Relaxed surfaces of ZnBeO2 (I-42d)

Miller indices refer to the conventional cell with roughly a = 4.3 Å, c = 8.0 Å. A slab's termination, or an adsorbate's site, needn't be the most stable one. Unless it was free, the lattice is the bulk crystal's, which may come from another functional.

A (110) slab (6 Be, 12 O and 6 Zn atoms), relaxed in r2SCAN:
24
Lattice="4.9718 0 0 -1.3283 4.7911 0 0 0 21.8371" pbc="T T F"
O -0.571 3.991 7.006
Zn 2.34 0.122 7.258
O 2.79 1.921 7.361
Be 4.199 2.538 7.421
O 0.272 1.906 8.449
Be 1.851 2.39 8.623
Zn 3.616 4.777 8.631
O 1.844 4.019 8.849
O 2.516 1.623 9.982
Zn -0.644 2.37 10.181
Be 1.167 4.763 10.175
O -0.424 4.315 10.34
O 2.062 4.315 11.497
Zn 1.842 2.37 11.656
Be -1.319 4.763 11.662
O 0.031 1.623 11.855
O -0.642 4.019 12.988
Be -0.635 2.39 13.214
Zn 1.13 4.777 13.206
O 2.758 1.906 13.388
Be 1.714 2.538 14.416
O 0.304 1.921 14.476
Zn 4.826 0.122 14.579
O 1.915 3.991 14.831

A (110) slab with H added as an adsorbate (12 Be, 1 H, 24 O and 12 Zn atoms, net moment 0.1 μB), relaxed in r2SCAN with the first 24 atoms held:
49
Lattice="3.6435 4.7911 0 -6.3001 4.7911 0 0 0 21.8371" pbc="T T F"
O -0.571 3.991 5.756
O -1.899 8.782 5.756
Zn -3.96 4.913 6.008
Zn 1.011 4.913 6.008
O -2.182 1.921 6.111
O -3.51 6.712 6.111
Be -0.772 2.538 6.171
Be -2.101 7.33 6.171
O 0.272 1.906 7.199
O -1.057 6.698 7.199
Be -3.121 2.39 7.373
Zn -1.356 4.777 7.381
Zn 3.616 4.777 7.381
Be -4.449 7.181 7.373
O -3.128 4.019 7.599
O 1.844 4.019 7.599
O -3.784 6.414 8.732
O 1.188 6.414 8.732
Zn -0.644 2.37 8.931
Be -3.804 4.763 8.925
Be 1.167 4.763 8.925
Zn -1.972 7.162 8.931
O -5.395 4.315 9.09
O -0.424 4.315 9.09
O 2.071 4.313 10.239
O -2.91 4.316 10.254
Be -1.316 4.765 10.42
Zn -4.452 7.162 10.413
Zn 0.495 7.161 10.391
Be -2.641 9.548 10.417
O 0.036 1.617 10.608
O -1.308 6.409 10.621
O -0.644 4.015 11.735
O -1.962 8.798 11.747
Zn -3.855 4.807 11.914
Zn 1.172 4.765 11.937
Be -0.623 2.38 11.957
Be -1.966 7.164 11.989
O -2.218 1.922 12.123
O -3.546 6.69 12.177
O 0.281 1.944 13.237
Be 1.694 2.558 13.192
Be 0.397 7.227 13.158
O -1.023 6.72 13.268
Zn -0.077 0.093 13.436
Zn -1.151 4.823 13.471
O 1.908 4.02 13.586
O -2.946 3.921 13.679
H -3.533 4.209 14.401

A (110) slab with H added as an adsorbate (12 Be, 1 H, 24 O and 12 Zn atoms, net moment 0.8 μB), relaxed in r2SCAN with the first 24 atoms held:
49
Lattice="3.6435 4.7911 0 -6.3001 4.7911 0 0 0 21.8371" pbc="T T F"
O -0.571 3.991 5.756
O -1.899 8.782 5.756
Zn -3.96 4.913 6.008
Zn 1.011 4.913 6.008
O -2.182 1.921 6.111
O -3.51 6.712 6.111
Be -0.772 2.538 6.171
Be -2.101 7.33 6.171
O 0.272 1.906 7.199
O -1.057 6.698 7.199
Be -3.121 2.39 7.373
Zn -1.356 4.777 7.381
Zn 3.616 4.777 7.381
Be -4.449 7.181 7.373
O -3.128 4.019 7.599
O 1.844 4.019 7.599
O -3.784 6.414 8.732
O 1.188 6.414 8.732
Zn -0.644 2.37 8.931
Be -3.804 4.763 8.925
Be 1.167 4.763 8.925
Zn -1.972 7.162 8.931
O -5.395 4.315 9.09
O -0.424 4.315 9.09
O -2.893 4.297 10.223
O 2.051 4.337 10.274
Zn 1.826 2.401 10.382
Be -1.306 4.752 10.424
Zn 0.504 7.145 10.412
Be -2.651 9.544 10.421
O -1.295 6.397 10.591
O 0.022 1.622 10.651
O -0.647 4.004 11.741
O -1.928 8.792 11.706
Be -0.731 2.429 11.855
Zn -3.742 4.753 11.932
Be -1.942 7.123 11.946
Zn 1.103 4.785 12.045
O -3.558 6.693 12.089
O -2.227 1.917 12.182
Be 1.849 2.547 13.166
Be -3.327 2.559 13.206
O -1.073 6.689 13.218
O 0.368 1.896 13.367
Zn -2.603 9.493 13.372
O -3.128 4.026 13.594
O 2.002 3.971 13.622
Zn -1.363 4.814 13.672
H -0.071 2.408 14.082

A (110) slab with H added as an adsorbate (12 Be, 1 H, 24 O and 12 Zn atoms, net moment 1 μB), relaxed in r2SCAN with the first 24 atoms held:
49
Lattice="3.6435 4.7911 0 -6.3001 4.7911 0 0 0 21.8371" pbc="T T F"
O -0.571 3.991 5.756
O -1.899 8.782 5.756
Zn -3.96 4.913 6.008
Zn 1.011 4.913 6.008
O -2.182 1.921 6.111
O -3.51 6.712 6.111
Be -0.772 2.538 6.171
Be -2.101 7.33 6.171
O 0.272 1.906 7.199
O -1.057 6.698 7.199
Be -3.121 2.39 7.373
Zn -1.356 4.777 7.381
Zn 3.616 4.777 7.381
Be -4.449 7.181 7.373
O -3.128 4.019 7.599
O 1.844 4.019 7.599
O -3.784 6.414 8.732
O 1.188 6.414 8.732
Zn -0.644 2.37 8.931
Be -3.804 4.763 8.925
Be 1.167 4.763 8.925
Zn -1.972 7.162 8.931
O -5.395 4.315 9.09
O -0.424 4.315 9.09
O 2.066 4.314 10.235
O -2.912 4.317 10.265
Be -1.31 4.765 10.414
Zn -4.456 7.17 10.415
Zn 0.493 7.161 10.39
Be -2.647 9.544 10.426
O 0.038 1.616 10.597
O -1.309 6.407 10.617
O -0.613 4.02 11.725
O -1.984 8.788 11.733
Zn -3.936 4.834 11.887
Be -0.608 2.361 11.966
Zn 1.243 4.766 11.974
Be -1.983 7.188 11.978
O -2.223 1.933 12.11
O -3.547 6.687 12.179
Be 0.393 7.224 13.147
O 0.275 1.962 13.22
Be 1.687 2.577 13.216
Zn -1.321 4.866 13.298
O -1.024 6.701 13.257
O 1.961 4.036 13.588
O -2.961 3.9 13.688
Zn -6.23 4.853 13.693
H -3.672 4.241 14.29

A (110) slab (12 Be, 24 O and 12 Zn atoms), relaxed in r2SCAN with the first 24 atoms held:
48
Lattice="3.6435 4.7911 0 -6.3001 4.7911 0 0 0 21.8371" pbc="T T F"
O -0.571 3.991 5.756
O -1.899 8.782 5.756
Zn -3.96 4.913 6.008
Zn 1.011 4.913 6.008
O -2.182 1.921 6.111
O -3.51 6.712 6.111
Be -0.772 2.538 6.171
Be -2.101 7.33 6.171
O 0.272 1.906 7.199
O -1.057 6.698 7.199
Be -3.121 2.39 7.373
Zn -1.356 4.777 7.381
Zn 3.616 4.777 7.381
Be -4.449 7.181 7.373
O -3.128 4.019 7.599
O 1.844 4.019 7.599
O -3.784 6.414 8.732
O 1.188 6.414 8.732
Zn -0.644 2.37 8.931
Be -3.804 4.763 8.925
Be 1.167 4.763 8.925
Zn -1.972 7.162 8.931
O -5.395 4.315 9.09
O -0.424 4.315 9.09
O -2.908 4.314 10.248
O 2.062 4.315 10.248
Be -1.318 4.764 10.413
Zn -4.457 7.162 10.408
Zn 0.518 7.16 10.412
Be -2.647 9.554 10.413
O 0.031 1.623 10.608
O -1.296 6.415 10.606
O -0.641 4.019 11.74
O -1.972 8.812 11.739
Be -0.633 2.389 11.968
Zn -3.842 4.778 11.955
Zn 1.134 4.774 11.961
Be -1.962 7.183 11.965
O -2.211 1.905 12.146
O -3.54 6.697 12.137
O 0.31 1.922 13.228
Be -3.26 2.543 13.172
Be 1.72 2.536 13.171
O -1.027 6.718 13.23
Zn -0.143 0.125 13.331
Zn -1.477 4.916 13.325
O -3.061 3.997 13.583
O 1.922 3.989 13.584
